Relaxed structures: CdAt2

Sheets with different numbers of (0001) layers were taken from layered CdAt2, stacked as in the bulk. Each sheet stands free in vacuum, and its atoms and in-plane lattice relaxed.

A sheet of CdAt2 (R-3m), 1 layer, relaxed in HSE06+D3 (VASP):
3
Lattice="4.3686 0 0 -2.1843 3.7833 0 0 0 16.6425" pbc="T T F"
At 0 2.522 6.537
Cd 0 0 8.321
At 2.184 1.261 10.106

A sheet of CdAt2 (R-3m), 1 layer, relaxed in rVV10 (our DFT code):
3
Lattice="4.4073 0 0 -2.2036 3.8168 0 0 0 16.6425" pbc="T T F"
At 0 2.545 6.491
Cd 0 0 8.321
At 2.204 1.272 10.152

A sheet of CdAt2 (R-3m), 1 layer, relaxed in r2SCAN+D3(BJ) (our DFT code):
3
Lattice="4.3643 0 0 -2.1821 3.7796 0 0 0 16.6425" pbc="T T F"
At 0 2.52 6.528
Cd 0 0 8.321
At 2.182 1.26 10.114

A sheet of CdAt2 (R-3m), 1 layer, relaxed in r2SCAN+rVV10 (our DFT code):
3
Lattice="4.3483 0 0 -2.1742 3.7658 0 0 0 16.6425" pbc="T T F"
At 0 2.511 6.53
Cd 0 0 8.321
At 2.174 1.255 10.112

A sheet of CdAt2 (R-3m), 1 layer, relaxed in LDA (CP2K):
3
Lattice="4.2954 0 0 -2.1477 3.7199 0 0 0 16.6425" pbc="T T F"
At 0 2.48 6.546
Cd 0 0 8.321
At 2.148 1.24 10.096

A sheet of CdAt2 (R-3m), 2 layers, relaxed in HSE06+D3 (VASP):
6
Lattice="4.3666 0 0 -2.1833 3.7816 0 0 0 23.6242" pbc="T T F"
At 0 2.521 6.405
Cd 0 0 8.189
At 2.183 1.261 9.97
At 0 0 13.654
Cd 0 2.521 15.435
At 2.183 1.261 17.22

A sheet of CdAt2 (R-3m), 2 layers, relaxed in rVV10 (our DFT code):
6
Lattice="4.4143 0 0 -2.2071 3.8229 0 0 0 23.6242" pbc="T T F"
At 0 2.549 6.481
Cd 0 0 8.307
At 2.207 1.274 10.136
At 0 0 13.489
Cd 0 2.549 15.317
At 2.207 1.274 17.143

A sheet of CdAt2 (R-3m), 2 layers, relaxed in r2SCAN+D3(BJ) (our DFT code):
6
Lattice="4.3632 0 0 -2.1816 3.7786 0 0 0 23.6242" pbc="T T F"
At 0 2.519 6.463
Cd 0 0 8.252
At 2.182 1.26 10.046
At 0 0 13.579
Cd 0 2.519 15.372
At 2.182 1.26 17.162

A sheet of CdAt2 (R-3m), 2 layers, relaxed in r2SCAN+rVV10 (our DFT code):
6
Lattice="4.3491 0 0 -2.1745 3.7664 0 0 0 23.6242" pbc="T T F"
At 0 2.511 6.482
Cd 0 0 8.273
At 2.175 1.255 10.066
At 0 0 13.561
Cd 0 2.511 15.352
At 2.175 1.255 17.14

A sheet of CdAt2 (R-3m), 2 layers, relaxed in LDA (CP2K):
6
Lattice="4.3036 0 0 -2.1518 3.727 0 0 0 23.6242" pbc="T T F"
At 0 2.485 6.589
Cd 0 0 8.358
At 2.152 1.242 10.137
At 0 0 13.49
Cd 0 2.485 15.264
At 2.152 1.242 17.037

A sheet of CdAt2 (R-3m), 4 layers, relaxed in HSE06+D3 (VASP):
12
Lattice="4.368 0 0 -2.184 3.7828 0 0 0 37.5886" pbc="T T F"
At 0 2.522 6.168
Cd 0 0 7.952
At 2.184 1.261 9.732
At 0 0 13.404
Cd 0 2.522 15.184
At 2.184 1.261 16.964
At 0 0 20.626
Cd 2.184 1.261 22.405
At 0 2.522 24.184
At 2.184 1.261 27.857
Cd 0 0 29.637
At 0 2.522 31.423

A sheet of CdAt2 (R-3m), 4 layers, relaxed in rVV10 (our DFT code):
12
Lattice="4.4193 0 0 -2.2097 3.8272 0 0 0 37.5886" pbc="T T F"
At 0 2.551 6.488
Cd 0 0 8.31
At 2.21 1.276 10.136
At 0 0 13.48
Cd 0 2.551 15.303
At 2.21 1.276 17.126
At 0 0 20.463
Cd 2.21 1.276 22.287
At 0 2.551 24.111
At 2.21 1.276 27.454
Cd 0 0 29.278
At 0 2.551 31.1

A sheet of CdAt2 (R-3m), 4 layers, relaxed in r2SCAN+D3(BJ) (our DFT code):
12
Lattice="4.3623 0 0 -2.1812 3.7779 0 0 0 37.5886" pbc="T T F"
At 0 2.519 6.348
Cd 0 0 8.14
At 2.181 1.259 9.931
At 0 0 13.458
Cd 0 2.519 15.246
At 2.181 1.259 17.034
At 0 0 20.555
Cd 2.181 1.259 22.344
At 0 2.519 24.132
At 2.181 1.259 27.658
Cd 0 0 29.449
At 0 2.519 31.24

A sheet of CdAt2 (R-3m), 4 layers, relaxed in r2SCAN+rVV10 (our DFT code):
12
Lattice="4.3499 0 0 -2.175 3.7672 0 0 0 37.5886" pbc="T T F"
At 0 2.511 6.399
Cd 0 0 8.188
At 2.175 1.256 9.98
At 0 0 13.472
Cd 0 2.511 15.262
At 2.175 1.256 17.052
At 0 0 20.537
Cd 2.175 1.256 22.327
At 0 2.511 24.118
At 2.175 1.256 27.609
Cd 0 0 29.401
At 0 2.511 31.19

A sheet of CdAt2 (R-3m), 4 layers, relaxed in LDA (CP2K):
12
Lattice="4.308 0 0 -2.154 3.7308 0 0 0 37.5886" pbc="T T F"
At 0 2.487 6.675
Cd 0 0 8.444
At 2.154 1.244 10.219
At 0 0 13.571
Cd 0 2.487 15.345
At 2.154 1.244 17.119
At 0 0 20.472
Cd 2.154 1.244 22.245
At 0 2.487 24.019
At 2.154 1.244 27.369
Cd 0 0 29.143
At 0 2.487 30.913
